Relaxed structures from a DFT study of a C dangling bond (backed by three Si) near the interface of SiO2 on the polar faces of 4H-SiC

They can include metastable forms and reference structures, such as a clean host or a free molecule. Learned potentials proposed many of the starting structures, and made any amorphous part.

A reaction's end (C91H9O63Si120, charge +1), relaxed in HSE06:
283
Lattice="11.0972 0 0 -0.4268 11.089 0 -0.8096 0.6209 25.9901" pbc="T T T"
C 4.042 4.63 0.513
C 3.16 7.625 0.636
C 7.953 1.062 0.744
C 4.922 1.628 0.659
C 0.959 5.3 0.727
C 6.146 6.879 0.72
C 8.267 9.031 0.712
C 10.843 0.114 0.778
C 1.879 2.379 0.767
C 10.006 3.049 0.796
C 9.178 6.079 0.8
C 0.175 8.293 0.812
C 5.297 9.821 0.785
C 2.308 10.559 0.767
C 6.997 3.905 1.117
Si 2.734 5.859 1.182
Si 3.616 2.894 1.251
Si 5.665 5.186 1.301
Si 4.859 8.099 1.344
Si 7.027 10.321 1.275
Si 1.452 0.659 1.393
Si 6.563 2.109 1.393
Si 0.608 3.58 1.394
Si 8.793 4.337 1.408
Si -0.227 6.591 1.445
Si 7.847 7.329 1.363
Si 1.887 8.819 1.355
Si 9.975 9.501 1.391
Si 4.019 11.034 1.374
Si 9.629 1.362 1.508
C 2.744 5.842 3.129
C 3.615 2.896 3.17
C 5.734 5.099 3.217
C 7.872 7.318 3.239
C 4.871 8.075 3.223
C 1.899 8.805 3.239
C 7.029 10.314 3.192
C 4.027 11.033 3.249
C 1.462 0.667 3.268
C 9.595 1.387 3.338
C 6.585 2.154 3.275
C 0.615 3.607 3.267
C 8.726 4.357 3.288
C -0.225 6.572 3.294
C 9.994 9.521 3.267
Si 2.337 4.124 3.833
Si 4.429 6.354 3.832
Si 6.587 8.572 3.845
Si 6.159 0.407 3.879
Si 3.176 1.175 3.87
Si 0.207 1.892 3.932
Si 8.3 2.624 3.911
Si 5.292 3.38 3.87
Si 10.46 4.849 3.905
Si 7.438 5.605 3.875
Si 1.492 7.075 3.862
Si 9.579 7.806 3.9
Si 3.596 9.306 3.879
Si 0.613 10.025 3.892
Si 8.721 10.747 3.91
C 2.339 4.123 5.736
C 4.452 6.34 5.727
C 1.491 7.071 5.75
C 6.587 8.565 5.736
C 6.165 0.415 5.761
C 3.18 1.171 5.764
C 0.197 1.895 5.798
C 8.293 2.631 5.779
C 5.306 3.379 5.755
C 10.438 4.847 5.774
C 7.438 5.595 5.753
C 9.581 7.806 5.774
C 3.603 9.302 5.764
C 0.618 10.028 5.779
C 8.72 10.753 5.783
Si 1.478 0.665 6.414
Si 9.577 1.391 6.397
Si 6.581 2.134 6.391
Si 3.605 2.889 6.4
Si 0.637 3.624 6.39
Si 8.725 4.36 6.385
Si 5.725 5.11 6.373
Si 2.757 5.84 6.391
Si -0.219 6.58 6.38
Si 7.862 7.33 6.373
Si 4.883 8.069 6.378
Si 1.903 8.797 6.4
Si 10.008 9.531 6.409
Si 7.014 10.275 6.407
Si 4.03 11.024 6.402
C 5.724 5.112 8.245
C -0.214 6.581 8.247
C 7.859 7.333 8.239
C 1.477 0.67 8.295
C 9.574 1.39 8.26
C 6.578 2.125 8.263
C 3.611 2.885 8.289
C 0.643 3.628 8.259
C 8.729 4.357 8.252
C 2.758 5.841 8.28
C 4.885 8.063 8.265
C 1.905 8.796 8.281
C 10.009 9.535 8.285
C 7.012 10.28 8.289
C 4.032 11.021 8.289
Si 6.989 3.857 8.842
Si 9.161 6.116 8.831
Si 7.873 0.917 8.925
Si 4.879 1.651 8.949
Si 1.907 2.4 8.933
Si 10.039 3.105 8.856
Si 4.031 4.608 8.925
Si 1.051 5.346 8.918
Si 6.162 6.832 8.896
Si 3.187 7.565 8.923
Si 0.196 8.301 8.908
Si 8.295 9.046 8.911
Si 5.306 9.784 8.929
Si 2.329 10.522 8.923
Si -0.666 11.266 8.916
C 10.052 3.093 10.71
C 6.982 3.847 10.686
C 9.162 6.12 10.673
C 7.877 0.922 10.827
C 1.906 2.409 10.831
C 4.037 4.608 10.823
C 1.051 5.342 10.819
C 6.165 6.83 10.785
C 3.192 7.567 10.821
C 0.193 8.294 10.791
C 8.294 9.045 10.798
C 5.308 9.783 10.826
C 2.326 10.524 10.805
C -0.67 11.274 10.8
C 4.878 1.65 10.869
Si 8.731 4.354 11.096
Si 1.471 0.675 11.413
Si 5.771 5.092 11.392
Si -0.258 6.56 11.402
Si 7.881 7.298 11.392
Si 1.896 8.798 11.423
Si 10.013 9.542 11.4
Si 7.019 10.279 11.445
Si 9.586 1.425 11.46
Si 6.605 2.163 11.456
Si 3.599 2.901 11.506
Si 0.602 3.621 11.463
Si 2.763 5.843 11.458
Si 4.9 8.059 11.469
Si 4.021 10.997 11.486
C 8.739 4.336 12.816
C 1.476 0.676 13.265
C 5.818 5.08 13.267
C -0.285 6.529 13.297
C 7.901 7.266 13.282
C 1.878 8.794 13.293
C 10.017 9.556 13.264
C 7.02 10.278 13.328
C 9.583 1.451 13.43
C 6.621 2.176 13.381
C 0.563 3.625 13.41
C 2.784 5.857 13.357
C 4.92 8.054 13.404
C 4.02 10.978 13.403
C 3.582 2.921 13.46
Si 10.193 4.79 13.847
Si 7.638 5.434 13.793
Si 9.596 7.812 13.846
Si 8.355 2.88 13.876
Si 4.555 6.296 13.921
Si 1.421 7.069 13.897
Si 0.618 10.044 13.886
Si 8.729 10.773 13.93
Si 6.17 0.428 13.968
Si 3.161 1.146 13.963
Si 0.225 1.871 13.996
Si 5.348 3.413 13.96
Si 2.246 4.195 14.044
Si 6.665 8.524 13.962
Si 3.556 9.212 14.036
C 8.719 4.405 15.132
H 1.261 7.139 15.344
O 4.794 6.159 15.546
O 9.541 7.942 15.474
O 0.673 10.213 15.527
O 6.066 0.445 15.582
O 2.954 1.028 15.59
O 5.511 3.626 15.587
O 6.996 8.56 15.589
O 3.327 8.934 15.65
O 8.737 10.512 15.557
O 0.429 1.655 15.653
O 1.994 4.483 15.658
Si 8.492 9.003 16.125
Si 1.532 0.542 16.218
H 8.701 4.446 16.217
Si 5.186 4.912 16.514
Si 6.227 0.744 17.147
H 10.405 1.755 17.095
Si 2.403 5.133 17.094
O 2.443 6.747 17.087
Si 3.079 8.242 17.111
O 7.456 1.772 17.326
O 3.882 4.57 17.402
O 6.276 5.275 17.642
O 8.76 8.949 17.69
O 4.894 1.449 17.754
O 4.536 8.184 17.792
O 1.23 11.493 17.817
O 6.079 10.399 17.857
O 10.022 1.538 17.954
O 2.084 9.094 18.061
O 1.513 4.585 18.329
Si 8.614 2.159 18.381
O 8.731 3.781 18.496
Si 5.585 9.063 18.631
O 8.969 6.484 18.703
Si 8.398 7.986 18.93
Si 1.485 10.319 18.932
O 6.788 8.065 19.036
Si 4.564 2.214 19.146
Si 5.886 5.035 19.236
O 3.004 2.605 19.282
O 5.496 3.482 19.407
Si 8.71 5.075 19.469
Si 1.897 3.708 19.648
H 4.837 5.931 19.716
O 0.077 10.022 19.655
O 8.181 1.478 19.786
O 4.875 9.555 19.983
O 7.234 5.234 20.111
O 0.545 3.005 20.195
O 2.52 10.655 20.155
O 4.967 1.164 20.299
O 9.054 8.594 20.262
O 9.791 4.846 20.643
Si 4.068 10.76 20.66
Si -1.001 9.693 20.806
O 2.447 4.657 20.875
Si 8.686 1.169 21.278
Si -0.502 3.597 21.288
O 9.254 10.978 21.312
O 9.56 2.458 21.749
O 1.073 6.701 21.767
O -0.232 9.02 22.07
O 7.364 0.929 22.212
Si 1.668 5.246 22.168
O 4.532 10.661 22.216
H 6.688 4.127 22.282
O 0.423 4.225 22.489
H 6.171 3.756 22.668
Si 0.202 7.639 22.751
Si 5.632 11.518 23.049
O 9.978 6.796 23.212
O 2.56 5.497 23.505
O 5.214 1.546 23.834
O 8.825 4.481 24.133
O 1.137 7.915 24.054
O 4.129 3.691 24.265
O 3.922 8.151 24.283
O 6.668 8.244 24.312
O 6.176 10.663 24.305
O -0.009 11.277 24.349
O 2.624 1.582 24.39
O 9.678 2.014 24.35
O 5.109 5.964 24.401
O 2.377 10.112 24.353
O 8.72 10.357 24.366
Si 9.601 5.889 24.478
Si 3.686 5.166 24.615
Si 4.083 2.187 24.753
Si 5.313 7.513 24.84
Si 2.43 8.556 24.771
Si 7.313 9.672 24.845
Si 1.492 11.321 24.913
Si 9.619 11.624 24.905
Si 8.754 3.141 25.058
O -0.097 5.664 25.31
O 7.349 2.254 25.373
O 8.572 6.783 25.37
H 0.994 3.008 25.663
H -0.654 8.868 25.708
H 4.455 10.451 25.682
